Hg2LaCP (P4mm)

Hg2LaCP was modelled from Mg2LaCP (P4mm; itself a randomly generated crystal) by replacing Mg by Hg.

Method
The geometry is from PBE (VASP, 520 eV cutoff) under symmetry constraints. Values from the machine-learned potential PET-OMAD-S follow a separate relaxation.

Computing times, on virtual CPUs of a shared server
Method | k-points | One run
PBE (VASP) | 9×9×6 | not given
r2SCAN (GPAW) | 9×9×6 | 7.2 min on 2 CPUs
PET-OMAD-S | n/a | under 1 s on 1 CPU
One run is the wall time to compute the 5-atom cell from scratch, at fixed geometry with those k-points, plus any analysis of its bands, orbitals and charges, which differs between methods.

A machine-learned potential finds that this structure, once disturbed, distorts and gains at least 73 meV per atom. The density of states is a broadened average over interpolated bands, and can be 20% or more from the value at the Fermi level itself. The formation energy's elemental references include diamond-cubic C and orthorhombic P.

Structure
The crystal is tetragonal (P4mm). Its primitive cell in extended XYZ format, in Å:
5
Lattice="4.3077 0 0 0 4.3077 0 0 0 6.0445" pbc="T T T"
C 2.154 2.154 3.483
Hg 2.154 0 2.825
Hg 0 2.154 2.825
P 0 0 0.404
La 2.154 2.154 5.968

Stability
At 0 K, PET-OMAD-S finds a vibration that is very soft or unstable. In PBE it is unstable against its elements.

Properties
Formation energy (eV/atom): PBE gives 0.170, PET-OMAD-S gives 0.099
Volume per atom (Å³): PBE gives 22.43, PET-OMAD-S gives 21.05
Density of states at E_F (states/eV per atom): PBE gives 0.12

It has no band gap in PBE.